Relaxed structures from a DFT study of an O vacancy near the interface of amorphous HfO2 on amorphous In3GaZn2O8

They can include metastable forms and reference structures, such as a clean host or a free molecule. Learned potentials proposed many of the starting structures, and made any amorphous part.

A periodic cell (Ga10Hf40In30O159Zn20, charge +2), relaxed in r2SCAN:
259
Lattice="11 0 0 0 11 0 0 0 26.6804" pbc="T T T"
O 4.262 5.656 0.28
In 1.633 9.321 0.282
O 4.889 0.033 0.478
Ga 0.868 4.062 0.731
O 3.406 8.291 0.693
In 9.635 1.801 0.945
O 10.562 5.405 0.896
Zn 4.98 1.909 0.993
O 0.389 7.824 1.143
O 6.964 5.339 1.383
O 7.468 9.674 1.434
Zn 6.932 7.479 1.512
O 8.871 7.344 1.588
In 9.626 9.388 1.801
O 0.539 2.644 1.932
O 0.716 10.259 1.948
O 1.953 5.024 1.991
In 4.784 9.549 1.961
In 3.662 6.45 2.107
Zn 7.215 0.423 2.232
In 8.856 5.275 2.282
In 1.759 1.012 2.414
O 3.524 2.17 2.41
Zn 5.935 4.11 2.416
Ga 0.728 6.432 2.379
O 9.236 0.408 2.494
O 6.343 2.244 2.483
O 9.083 3.213 2.73
O 5.33 7.634 2.741
O 3.107 10.414 3.049
Zn 3.031 3.806 3.344
O 2.119 7.3 3.268
O 4.615 5.01 3.46
O 5.804 10.694 3.506
O 10.513 5.867 3.645
Zn 4.351 0.93 3.796
In 1.556 9.176 3.787
Zn 7.711 2.422 3.939
O 10.289 9.078 3.899
In 10.929 3.518 3.977
O 7.891 5.632 4.209
O 0.647 1.335 4.28
In 9.928 0.115 4.548
In 5.753 6.588 4.657
In 9.231 7.361 4.667
O 1.834 3.903 4.834
O 7.27 8.106 4.812
O 7.991 0.693 4.941
In 6.634 9.943 5.324
O 3.489 1.375 5.42
O 7.027 3.092 5.648
O 9.761 3.673 5.656
O 3.846 6.893 5.727
Ga 8.056 4.655 5.835
O 1.851 9.144 5.842
In 1.54 1.344 6.237
In 2.595 5.258 6.248
O 6.298 5.496 6.337
O 4.733 9.713 6.331
O 10.713 0.088 6.52
O 9.862 7.986 6.539
Ga 3.394 8.433 6.622
Ga 4.232 0.432 6.838
Zn 5.473 3.587 6.848
In 7.611 1.447 6.962
Zn 0.297 9.2 6.994
O 7.461 10.367 7.201
O 5.543 1.57 7.389
O 8.78 5.362 7.426
O 3.795 4.193 7.508
O 0.977 5.585 7.455
In 10.528 4.03 7.684
O 2.703 0.371 7.831
O 0.838 2.343 7.949
Ga 9.112 7.105 7.93
O 9.067 2.334 8.088
Zn 6.433 6.035 8.149
O 2.968 8.102 8.431
In 10.316 0.598 8.57
O 7.513 7.593 8.739
O 6.343 4.051 8.77
O 0.517 9.768 8.881
Zn 1.383 6.712 8.998
In 7.018 9.707 9.097
O 10.368 7.048 9.28
Zn 5.391 1.32 9.398
Zn 2.083 2.073 9.412
In 2.633 9.963 9.464
In 4.338 4.449 9.557
O 4.906 10.402 9.594
O 7.261 1.18 9.695
O 9.065 10.043 9.727
In 8.008 3.355 9.767
O 10.025 4.268 9.806
O 5.319 6.391 9.761
O 3.978 2.451 9.906
O 2.663 5.654 10.189
Ga 10.507 8.802 10.284
O 10.43 1.234 10.526
In 3.738 7.378 10.661
O 1.278 7.922 10.748
O 2.286 0.532 10.757
Ga 9.776 5.934 10.79
In 6.975 7.08 11.031
O 6.574 9.101 11.127
In 8.527 0.575 11.242
O 1.643 3.025 11.203
O 7.98 5.277 11.159
O 9.135 7.681 11.348
In 10.604 3.065 11.623
O 3.473 9.17 11.595
Ga 5.096 10.14 11.573
O 8.491 2.701 11.78
Zn 0.737 0.39 11.852
In 3.562 1.956 11.961
O 4.042 4.099 12.091
In 2.04 4.872 12.082
O 10.813 9.694 12.09
O 5.423 0.894 12.24
O 10.856 5.268 12.184
O 5.253 6.847 12.473
In 1.369 8.355 12.806
Zn 8.094 4.259 12.897
O 8.015 10.67 12.995
In 9.116 8.796 13.129
O 10.834 1.519 13.182
Ga 4.975 5.18 13.206
O 2.279 6.508 13.446
O 2.647 1.017 13.621
O 6.415 4.199 13.744
O 5.181 9.86 13.688
O 1.231 3.929 13.946
O 10.684 7.568 13.94
Zn 5.803 8.032 13.99
O 7.668 7.688 14.062
Hf 6.374 0.396 14.183
O 9.248 4.642 14.404
Hf 0.058 5.652 14.379
Zn 3.379 10.374 14.399
Zn 9.828 0.742 14.712
Hf 1.219 2.073 14.688
O 2.242 8.79 14.745
O 4.339 5.325 14.978
O 5.219 1.946 15.064
O 8.126 0.347 15.359
Hf 3.122 6.964 15.389
O 0.534 10.996 15.43
Zn 8.266 6.715 15.56
O 10.462 2.451 15.708
Hf 5.859 3.922 15.691
O 4.866 8.011 15.713
O 1.518 5.827 15.958
O 5.883 10.776 16.206
O 2.509 2.444 16.252
O 7.532 2.774 16.263
O 10.005 5.973 16.286
Hf 9.253 3.89 16.384
O 6.948 5.449 16.406
O 3.172 10.72 16.397
Hf 1.364 9.753 16.688
Hf 4.368 1.263 16.808
O 7.592 7.908 17.085
Hf 7.814 0.878 17.253
Hf 5.809 8.953 17.257
O 4.831 3.478 17.386
O 2.49 7.81 17.361
O 10.813 8.285 17.355
O 0.076 4.118 17.675
Hf 0.609 6.432 17.665
O 9.509 10.64 17.669
Hf 1.929 3.296 17.942
O 8.492 4.557 18.215
O 5.978 1.299 18.292
O 9.194 2.007 18.294
Hf 9.034 8.771 18.322
Hf 6.983 5.979 18.404
O 5.232 7.28 18.386
O 7.249 10.049 18.522
O 1.315 10.631 18.524
O 3.381 1.923 18.656
O 4.609 9.784 18.765
O 2.208 5.137 18.852
O 0.863 2.07 19.131
Hf 10.427 0.486 19.311
Hf 3.584 8.117 19.294
Hf 5.218 2.987 19.387
Hf 9.927 3.619 19.425
O 10.588 5.911 19.489
O 8.236 7.157 19.487
O 5.832 4.935 19.704
O 1.618 7.618 19.899
O 10.131 9.289 19.936
Hf 2.522 0.67 20.059
Hf 6.295 0.048 20.156
O 6.805 2.31 20.506
O 4.548 1.09 20.716
O 9.798 1.942 20.728
O 8.609 4.515 20.695
Hf 1.337 5.636 20.652
O 2.875 9.72 20.721
O 0.645 0.117 21.021
O 4.067 3.633 20.958
O 8.072 10.865 21.001
O 0.332 3.965 21.078
Hf 9.252 6.35 21.133
O 4.316 7.397 21.153
Hf 0.718 9.034 21.24
O 2.245 1.927 21.682
O 5.918 9.71 21.732
Hf 4.578 5.366 21.76
O 0.09 6.91 21.933
Hf 7.543 3.414 22.007
Hf 0.269 2.07 22.113
O 8.025 7.61 22.098
O 2.504 5.807 22.252
O 6.458 5.171 22.443
Hf 4.019 9.224 22.416
Hf 8 9.592 22.53
Hf 4.096 2.178 22.601
O 10.119 9.36 22.744
O 1.999 8.6 22.837
O 8.944 5.327 23.046
O 3.908 0.11 23.06
O 6.188 2.294 23.181
O 8.923 2.576 23.278
O 4.139 4.137 23.416
O 0.548 0.653 23.699
Hf 1.431 6.875 23.729
O 0.474 3.221 23.808
Hf 7.425 6.568 23.849
O 8.54 10.886 24.188
O 7.249 8.577 24.279
O 4.136 8.999 24.516
O 3.34 1.974 24.6
Hf 9.784 4.199 24.552
Hf 10.45 10.184 24.604
Hf 7.504 1.7 24.689
O 2.948 6.29 24.843
O 6.112 0.174 24.902
O 0.038 5.88 24.876
O 5.758 6.016 24.893
Hf 4.104 0.051 25.125
O 0.588 8.443 25.195
Hf 1.166 1.821 25.275
O 8.017 3.549 25.416
Hf 3.828 4.248 25.409
O 8.513 6.188 25.506
Hf 4.476 7.369 25.778
Hf 7.303 9.854 26.029
O 2.304 0.1 26.09
O 10.789 0.521 26.171
O 10.602 3.089 26.194
O 2.153 3.509 26.219
O 9.297 9.11 26.164
O 5.32 3.206 26.268
Zn 6.725 4.711 26.262
Hf 10.129 7.108 26.312
O 7.912 0.962 26.615
O 6.029 8.33 26.633

A periodic cell (Ga10Hf40In30O159Zn20), relaxed in r2SCAN:
259
Lattice="11 0 0 0 11 0 0 0 26.6804" pbc="T T T"
O 4.242 5.635 0.263
In 1.636 9.297 0.294
O 4.855 0.012 0.448
Ga 0.847 4.04 0.733
O 3.413 8.271 0.677
O 10.531 5.368 0.864
In 9.613 1.782 0.95
Zn 4.97 1.889 1.003
O 0.413 7.765 1.114
O 6.942 5.314 1.373
O 7.447 9.666 1.415
O 8.864 7.325 1.516
Zn 6.921 7.457 1.496
In 9.617 9.365 1.813
O 0.507 2.6 1.883
O 0.693 10.233 1.918
O 1.937 4.996 1.994
In 4.768 9.538 1.97
In 3.662 6.417 2.111
Zn 7.22 0.377 2.316
In 8.843 5.264 2.276
In 1.729 0.992 2.439
O 3.503 2.159 2.396
Ga 0.733 6.416 2.393
O 9.224 0.383 2.491
O 6.323 2.208 2.482
Zn 5.945 4.088 2.461
O 9.061 3.199 2.715
O 5.333 7.612 2.717
O 3.094 10.396 3.045
O 2.127 7.287 3.27
Zn 3.017 3.775 3.377
O 4.598 4.989 3.472
O 5.788 10.658 3.524
O 10.501 5.841 3.635
Zn 4.356 0.934 3.777
In 1.555 9.16 3.832
Zn 7.709 2.414 3.941
O 10.283 9.04 3.894
In 10.898 3.513 3.984
O 7.862 5.614 4.197
O 0.614 1.364 4.278
In 9.933 0.083 4.568
In 5.744 6.577 4.661
In 9.228 7.348 4.7
O 7.257 8.082 4.847
O 7.985 0.682 4.939
O 1.817 3.857 4.879
O 3.496 1.391 5.4
In 6.636 9.926 5.357
O 7.006 3.089 5.643
O 9.736 3.696 5.677
Ga 8.034 4.658 5.841
O 3.856 6.882 5.755
O 1.865 9.104 5.891
In 1.537 1.449 6.223
In 2.581 5.258 6.253
O 6.283 5.482 6.353
O 4.736 9.717 6.383
O 10.74 0.113 6.542
O 9.849 8.017 6.57
Ga 3.414 8.418 6.653
Ga 4.224 0.451 6.816
Zn 5.452 3.586 6.842
In 7.611 1.454 6.947
Zn 0.299 9.221 7.009
O 7.476 10.376 7.231
O 5.54 1.572 7.406
O 8.749 5.383 7.449
O 3.769 4.172 7.521
O 0.959 5.6 7.462
In 10.503 4.05 7.695
O 2.705 0.445 7.835
Ga 9.092 7.127 7.946
O 0.82 2.376 7.981
O 9.041 2.344 8.116
Zn 6.441 6.034 8.158
O 2.985 8.112 8.483
In 10.316 0.613 8.573
O 6.332 4.055 8.79
O 7.496 7.606 8.773
O 0.527 9.775 8.915
Zn 1.347 6.696 9.01
In 7.019 9.729 9.122
O 10.342 7.054 9.303
Zn 5.376 1.318 9.392
Zn 2.094 2.1 9.412
In 2.635 10.023 9.427
In 4.333 4.456 9.551
O 4.87 10.402 9.637
O 7.239 1.161 9.736
In 7.993 3.351 9.782
O 10.014 4.278 9.831
O 5.309 6.398 9.774
O 9.072 10.039 9.76
O 3.984 2.461 9.936
O 2.657 5.646 10.189
Ga 10.511 8.801 10.3
O 10.427 1.237 10.538
In 3.699 7.424 10.571
O 2.296 0.543 10.778
Ga 9.764 5.941 10.813
O 1.256 7.874 10.773
In 6.96 7.092 11.035
O 1.642 3.031 11.225
O 7.968 5.284 11.184
O 6.564 9.117 11.154
In 8.528 0.571 11.256
O 9.125 7.684 11.381
In 10.6 3.071 11.618
Ga 5.069 10.133 11.596
O 3.45 9.146 11.663
Zn 0.734 0.391 11.846
O 8.489 2.7 11.8
In 3.561 1.963 11.977
O 4.03 4.099 12.13
In 2.041 4.888 12.081
O 10.831 9.692 12.112
O 10.854 5.273 12.208
O 5.413 0.887 12.277
O 5.285 6.845 12.508
In 1.404 8.362 12.808
Zn 8.096 4.264 12.906
O 8.032 10.678 13.021
O 10.838 1.52 13.187
Ga 4.985 5.182 13.215
In 9.136 8.8 13.15
O 2.26 6.497 13.486
O 2.653 1.018 13.644
O 5.185 9.852 13.718
O 6.418 4.186 13.758
O 1.236 3.931 13.965
O 10.707 7.578 13.965
Zn 5.815 8.025 14.004
O 7.687 7.732 14.121
Hf 6.375 0.391 14.185
O 9.248 4.657 14.418
Hf 0.075 5.661 14.388
Zn 3.383 10.37 14.402
Zn 9.823 0.734 14.699
Hf 1.217 2.076 14.686
O 2.25 8.787 14.772
O 4.344 5.319 14.994
O 5.223 1.943 15.079
O 8.127 0.358 15.372
Hf 3.127 6.953 15.402
O 0.525 10.984 15.433
Zn 8.283 6.706 15.574
O 10.458 2.44 15.709
Hf 5.858 3.919 15.698
O 4.868 8.003 15.73
O 1.531 5.813 15.983
O 5.888 10.773 16.219
O 2.507 2.437 16.256
O 7.534 2.78 16.275
O 10.019 5.973 16.299
Hf 9.262 3.885 16.381
O 6.941 5.453 16.41
O 3.172 10.719 16.403
Hf 1.367 9.746 16.678
Hf 4.369 1.257 16.814
O 7.591 7.901 17.1
Hf 7.813 0.879 17.258
Hf 5.81 8.95 17.264
O 4.819 3.474 17.389
O 2.494 7.801 17.374
O 10.817 8.284 17.36
O 0.085 4.109 17.674
Hf 0.617 6.433 17.679
O 9.505 10.636 17.666
Hf 1.94 3.297 17.943
O 8.5 4.559 18.203
O 5.977 1.297 18.294
O 9.202 2.005 18.284
Hf 9.035 8.769 18.324
Hf 6.989 5.978 18.405
O 5.235 7.279 18.398
O 7.251 10.047 18.533
O 1.317 10.628 18.517
O 3.383 1.915 18.658
O 4.603 9.781 18.76
O 2.214 5.135 18.86
O 0.872 2.065 19.123
Hf 10.44 0.482 19.297
Hf 3.58 8.114 19.297
Hf 5.222 2.984 19.39
Hf 9.929 3.613 19.418
O 10.586 5.901 19.484
O 8.245 7.152 19.489
O 5.835 4.927 19.687
O 1.607 7.61 19.893
O 10.127 9.297 19.931
Hf 2.525 0.662 20.06
Hf 6.298 0.049 20.165
O 6.81 2.311 20.5
O 4.549 1.086 20.715
O 9.805 1.929 20.71
O 8.595 4.499 20.671
Hf 1.332 5.629 20.658
O 2.874 9.71 20.712
O 0.649 0.108 21.012
O 4.063 3.63 20.953
O 8.066 10.868 21.015
O 0.322 3.961 21.071
Hf 9.249 6.327 21.136
O 4.306 7.384 21.152
Hf 0.712 9.029 21.242
O 2.239 1.923 21.674
O 5.913 9.693 21.716
Hf 4.56 5.356 21.772
O 0.084 6.896 21.928
Hf 7.544 3.418 22.015
Hf 0.259 2.058 22.114
O 8.026 7.587 22.089
O 2.496 5.799 22.251
O 6.444 5.163 22.432
Hf 4.018 9.213 22.419
Hf 8.004 9.57 22.525
Hf 4.092 2.167 22.604
O 10.123 9.341 22.725
O 1.994 8.594 22.825
O 3.901 0.098 23.045
O 8.922 5.289 23.016
O 6.178 2.281 23.154
O 8.931 2.552 23.256
O 4.125 4.125 23.413
O 0.532 0.644 23.676
Hf 1.417 6.874 23.741
O 0.472 3.216 23.79
Hf 7.413 6.549 23.85
O 8.545 10.862 24.158
O 7.242 8.559 24.253
O 4.135 8.981 24.501
O 3.332 1.96 24.589
Hf 9.771 4.187 24.554
Hf 10.451 10.163 24.605
Hf 7.503 1.668 24.666
O 2.94 6.284 24.828
O 6.109 0.148 24.867
O 0.029 5.861 24.854
O 5.747 5.997 24.877
Hf 4.093 0.038 25.124
O 0.583 8.419 25.177
Hf 1.14 1.804 25.266
O 7.973 3.542 25.356
Hf 3.808 4.23 25.412
O 8.52 6.15 25.471
Hf 4.472 7.355 25.777
O 2.266 0.053 26.014
Hf 7.302 9.843 26.022
O 10.763 0.504 26.14
O 9.286 9.086 26.127
O 10.567 3.059 26.157
O 5.294 3.175 26.247
O 2.121 3.501 26.197
Zn 6.696 4.666 26.27
Hf 10.119 7.09 26.311
O 7.913 0.945 26.565
O 6.046 8.297 26.589

A periodic cell (Ga10Hf40In30O159Zn20, charge +2), relaxed in r2SCAN:
259
Lattice="11 0 0 0 11 0 0 0 26.6804" pbc="T T T"
O 4.254 5.656 0.285
In 1.625 9.317 0.282
O 4.889 0.034 0.471
Ga 0.86 4.063 0.731
O 3.398 8.291 0.692
In 9.623 1.805 0.948
O 10.55 5.403 0.897
Zn 4.974 1.905 1.005
O 0.381 7.823 1.146
O 6.962 5.338 1.38
O 7.447 9.681 1.436
Zn 6.92 7.466 1.507
O 8.858 7.342 1.578
In 9.602 9.387 1.796
O 0.531 2.645 1.932
O 0.693 10.266 1.936
O 1.947 5.029 1.98
In 4.786 9.548 1.953
In 3.651 6.455 2.112
Zn 7.202 0.429 2.245
In 8.848 5.273 2.291
In 1.747 1.016 2.411
O 3.521 2.164 2.423
Zn 5.927 4.113 2.411
Ga 0.717 6.426 2.381
O 9.221 0.408 2.49
O 6.353 2.253 2.471
O 9.079 3.213 2.736
O 5.324 7.634 2.736
O 3.093 10.411 3.02
Zn 3.029 3.809 3.335
O 2.103 7.304 3.266
O 4.613 5.012 3.456
O 5.783 10.701 3.505
O 10.498 5.872 3.646
In 1.521 9.184 3.745
Zn 4.309 0.903 3.821
Zn 7.697 2.44 3.948
O 10.257 9.076 3.889
In 10.927 3.51 3.988
O 7.878 5.628 4.22
O 0.637 1.323 4.283
In 9.904 0.115 4.539
In 5.745 6.589 4.658
In 9.217 7.36 4.671
O 1.827 3.942 4.806
O 7.26 8.112 4.801
O 7.968 0.701 4.937
In 6.617 9.945 5.319
O 3.46 1.35 5.447
O 7.011 3.104 5.661
O 9.749 3.664 5.656
O 3.818 6.909 5.674
O 1.822 9.237 5.789
Ga 8.049 4.66 5.855
In 2.582 5.272 6.237
In 1.516 1.23 6.253
O 4.72 9.714 6.316
O 6.296 5.524 6.357
O 10.663 0.058 6.514
O 9.86 7.951 6.548
Ga 3.35 8.456 6.553
Ga 4.221 0.419 6.869
Zn 5.466 3.599 6.865
In 7.595 1.444 6.962
Zn 0.291 9.175 6.991
O 7.442 10.362 7.199
O 5.528 1.575 7.393
O 3.793 4.229 7.508
O 8.786 5.328 7.451
O 0.979 5.557 7.472
In 10.543 4 7.681
O 2.703 0.326 7.88
O 0.826 2.288 7.945
Ga 9.122 7.066 7.945
O 9.056 2.328 8.086
Zn 6.36 6.06 8.175
O 2.86 8.094 8.304
In 10.289 0.583 8.566
O 6.314 4.079 8.789
O 7.513 7.567 8.751
O 0.481 9.768 8.868
Zn 1.443 6.736 8.981
In 7 9.682 9.088
O 10.391 7.035 9.293
Zn 5.38 1.312 9.399
Zn 2.105 1.971 9.379
In 2.618 9.833 9.508
In 4.298 4.463 9.56
O 4.928 10.383 9.595
O 7.25 1.202 9.691
O 9.035 10.029 9.729
In 7.993 3.361 9.755
O 10.028 4.248 9.807
O 5.264 6.423 9.822
O 3.967 2.448 9.899
O 2.635 5.659 10.239
Ga 10.495 8.802 10.271
O 10.413 1.2 10.528
O 1.32 8.018 10.725
O 2.298 0.469 10.755
Ga 9.786 5.915 10.786
In 6.992 7.072 11.004
In 3.745 7.241 11.036
In 8.496 0.563 11.235
O 1.641 2.973 11.211
O 7.987 5.264 11.16
O 6.611 9.096 11.154
O 9.146 7.664 11.352
In 10.593 3.034 11.589
O 3.517 9.169 11.637
Ga 5.124 10.134 11.561
Zn 0.737 0.381 11.842
O 8.484 2.688 11.771
In 3.557 1.925 11.946
O 4.042 4.083 12.098
In 2.022 4.813 12.111
O 10.792 9.693 12.102
O 5.428 0.882 12.246
O 10.853 5.246 12.194
O 5.355 6.801 12.54
In 1.35 8.362 12.808
Zn 8.062 4.227 12.886
O 8.027 10.684 13.013
In 9.115 8.793 13.123
O 10.844 1.518 13.179
Ga 4.97 5.133 13.243
O 2.535 6.591 13.263
O 2.65 1.012 13.626
O 5.202 9.854 13.717
O 6.405 4.145 13.773
O 10.707 7.519 13.908
O 1.237 3.949 13.974
Zn 5.846 8.04 14.026
O 7.706 7.714 14.119
Hf 6.376 0.395 14.196
O 9.191 4.611 14.419
Hf 10.975 5.604 14.38
Zn 3.384 10.364 14.384
Zn 9.819 0.737 14.691
Hf 1.218 2.061 14.692
O 2.229 8.784 14.736
O 4.324 5.298 15.002
O 5.205 1.927 15.088
O 8.128 0.347 15.373
Hf 3.139 6.976 15.357
O 0.531 10.994 15.433
Zn 8.248 6.699 15.602
O 10.457 2.449 15.694
Hf 5.843 3.902 15.722
O 4.872 8 15.728
O 1.487 5.892 15.874
O 5.895 10.768 16.23
O 2.5 2.424 16.262
O 7.512 2.758 16.29
O 9.982 5.944 16.291
Hf 9.236 3.857 16.407
O 6.922 5.439 16.43
O 3.172 10.698 16.388
Hf 1.363 9.745 16.688
Hf 4.365 1.233 16.827
O 7.586 7.894 17.112
Hf 7.811 0.862 17.266
Hf 5.809 8.948 17.279
O 4.803 3.465 17.408
O 2.489 7.798 17.353
O 10.808 8.269 17.355
Hf 0.619 6.419 17.64
O 0.095 4.113 17.663
O 9.503 10.629 17.681
Hf 1.946 3.284 17.953
O 8.492 4.553 18.226
O 5.978 1.289 18.309
O 9.212 2.012 18.272
Hf 9.038 8.758 18.337
Hf 6.977 5.973 18.425
O 5.23 7.276 18.406
O 7.247 10.037 18.546
O 1.314 10.625 18.523
O 3.381 1.897 18.665
O 2.207 5.148 18.833
O 4.592 9.784 18.761
O 0.869 2.066 19.135
Hf 10.436 0.484 19.307
Hf 3.576 8.114 19.299
Hf 5.214 2.974 19.403
Hf 9.939 3.619 19.426
O 10.59 5.908 19.48
O 8.234 7.15 19.503
O 5.828 4.925 19.718
O 1.617 7.62 19.904
O 10.13 9.285 19.945
Hf 2.523 0.66 20.075
Hf 6.302 0.05 20.176
O 6.808 2.308 20.514
Hf 1.338 5.639 20.644
O 4.55 1.091 20.729
O 9.802 1.939 20.717
O 8.616 4.506 20.698
O 2.874 9.715 20.73
O 0.643 0.113 21.023
O 4.052 3.631 20.961
O 8.074 10.869 21.021
O 0.338 3.963 21.075
Hf 9.254 6.342 21.139
O 4.311 7.393 21.159
Hf 0.715 9.03 21.251
O 2.24 1.92 21.691
O 5.917 9.703 21.737
Hf 4.571 5.362 21.765
O 0.09 6.904 21.932
Hf 7.542 3.42 22.015
Hf 0.263 2.067 22.116
O 8.029 7.602 22.106
O 2.498 5.802 22.251
O 6.452 5.172 22.447
Hf 4.018 9.218 22.425
Hf 8 9.584 22.538
Hf 4.092 2.177 22.61
O 10.12 9.353 22.749
O 1.997 8.594 22.844
O 8.937 5.317 23.046
O 3.903 0.106 23.062
O 6.184 2.295 23.181
O 8.925 2.57 23.274
O 4.135 4.135 23.421
O 0.542 0.651 23.699
Hf 1.426 6.867 23.731
O 0.471 3.221 23.808
Hf 7.419 6.564 23.854
O 8.538 10.88 24.188
O 7.243 8.573 24.282
O 4.132 8.996 24.521
O 3.335 1.971 24.603
Hf 9.779 4.197 24.556
Hf 10.446 10.182 24.61
Hf 7.503 1.693 24.684
O 2.944 6.286 24.844
O 6.108 0.171 24.894
O 0.033 5.877 24.878
O 5.754 6.012 24.897
Hf 4.099 0.049 25.129
O 0.58 8.439 25.198
Hf 1.159 1.82 25.276
O 8.008 3.545 25.407
Hf 3.822 4.247 25.416
O 8.511 6.18 25.503
Hf 4.47 7.365 25.782
Hf 7.294 9.856 26.031
O 2.296 0.097 26.089
O 10.781 0.523 26.17
O 10.593 3.087 26.194
O 2.144 3.506 26.22
O 9.288 9.11 26.168
O 5.309 3.206 26.278
Zn 6.719 4.702 26.263
Hf 10.121 7.106 26.316
O 7.909 0.961 26.607
O 6.023 8.328 26.632
